Relaxed point defects in Sc5Ta2N5 (I4/mmm)

Each is one defect in a periodic cell, named by the atoms that it adds and removes. Nearby atoms may have rearranged, and its site needn't be the most stable one. Unless it was free, the lattice is the bulk crystal's, which may come from another functional.

O in place of one N atom (N44OSc45Ta18), relaxed in r2SCAN:
108
Lattice="9.7023 0 0 -4.8512 -4.8512 14.6688 0 -19.4046 29.3376" pbc="T T T"
O 0 0 0
N 3.219 0 0
N 6.484 0 0
Sc 1.617 -1.617 4.387
Sc 4.851 -1.618 4.384
Sc 8.085 -1.617 4.387
Ta 0 -3.234 6.59
Ta 3.235 -3.235 6.593
Ta 6.467 -3.235 6.593
Ta 1.617 -4.851 8.079
Ta 4.851 -4.851 8.079
Ta 8.086 -4.851 8.079
N -1.617 -4.851 10.165
N 1.617 -4.851 10.165
N 4.851 -4.851 10.186
Sc 0 -6.469 10.285
Sc 3.234 -6.468 10.282
Sc 6.468 -6.468 10.282
N 0 -6.468 12.424
N 3.242 -6.46 12.434
N 6.46 -6.46 12.434
Sc 4.851 -4.851 12.44
Sc 1.614 -8.088 12.468
Sc 4.851 -8.084 12.474
Sc 8.088 -8.088 12.468
Sc -1.618 -4.851 12.474
Sc 1.618 -4.851 12.474
Sc 0 -9.702 14.669
Sc 3.234 -9.702 14.669
Sc 6.469 -9.702 14.669
N -1.624 -8.079 14.669
N 1.624 -8.079 14.669
N 4.851 -8.07 14.669
Sc -3.2 -6.502 14.669
Sc 0 -6.469 14.669
Sc 3.2 -6.502 14.669
N 0 -9.702 16.912
N 3.234 -9.702 16.914
N 6.468 -9.702 16.914
Sc -1.614 -8.088 16.869
Sc 1.614 -8.088 16.869
Sc 4.851 -8.084 16.864
N -3.242 -6.46 16.904
N 0 -6.468 16.914
N 3.242 -6.46 16.904
Sc 0 -9.702 19.056
Sc 3.234 -9.702 19.052
Sc 6.469 -9.702 19.052
N 1.617 -11.319 19.172
N 4.851 -11.32 19.172
N 8.085 -11.319 19.172
N -1.617 -8.085 19.172
N 1.617 -8.085 19.172
N 4.851 -8.085 19.172
Ta -1.616 -11.318 21.262
Ta 1.616 -11.318 21.262
Ta 4.851 -11.319 21.259
Ta 0 -12.937 22.748
Ta 3.235 -12.938 22.745
Ta 6.467 -12.938 22.745
N 0 -16.171 24.834
N 3.234 -16.171 24.834
N 6.468 -16.171 24.834
N -3.234 -12.936 24.834
N 0 -12.936 24.834
N 3.234 -12.936 24.834
Sc -1.618 -14.553 24.954
Sc 1.618 -14.553 24.954
Sc 4.851 -14.553 24.95
N 1.609 -17.796 27.103
N 4.851 -17.787 27.093
N 8.093 -17.796 27.103
Sc 0 -16.171 27.142
Sc 3.237 -16.168 27.137
Sc 6.465 -16.168 27.137
N -1.617 -14.553 27.093
N 1.617 -14.553 27.093
N 4.851 -14.553 27.094
Sc -1.651 -17.753 29.338
Sc 1.651 -17.753 29.338
Sc 4.851 -17.787 29.338
N -3.227 -16.177 29.338
N 0 -16.186 29.338
N 3.227 -16.177 29.338
Sc 3.233 -19.405 31.533
Sc 6.469 -19.405 31.533
Sc -3.237 -16.168 31.538
Sc 0 -16.171 31.533
Sc 3.237 -16.168 31.538
Sc 0 -19.405 31.567
N -1.609 -17.796 31.573
N 1.609 -17.796 31.573
N 4.851 -17.787 31.582
Sc -1.617 -17.788 33.725
Sc 1.617 -17.788 33.725
Sc 4.851 -17.787 33.721
N 0 -19.405 33.821
N 3.234 -19.405 33.841
N 6.469 -19.405 33.841
Ta -3.234 -19.405 35.927
Ta 0 -19.405 35.928
Ta 3.234 -19.405 35.927
Ta -1.616 -21.021 37.414
Ta 1.616 -21.021 37.414
Ta 4.851 -21.021 37.417
Sc -3.234 -22.639 39.619
Sc 0 -22.638 39.623
Sc 3.234 -22.639 39.619
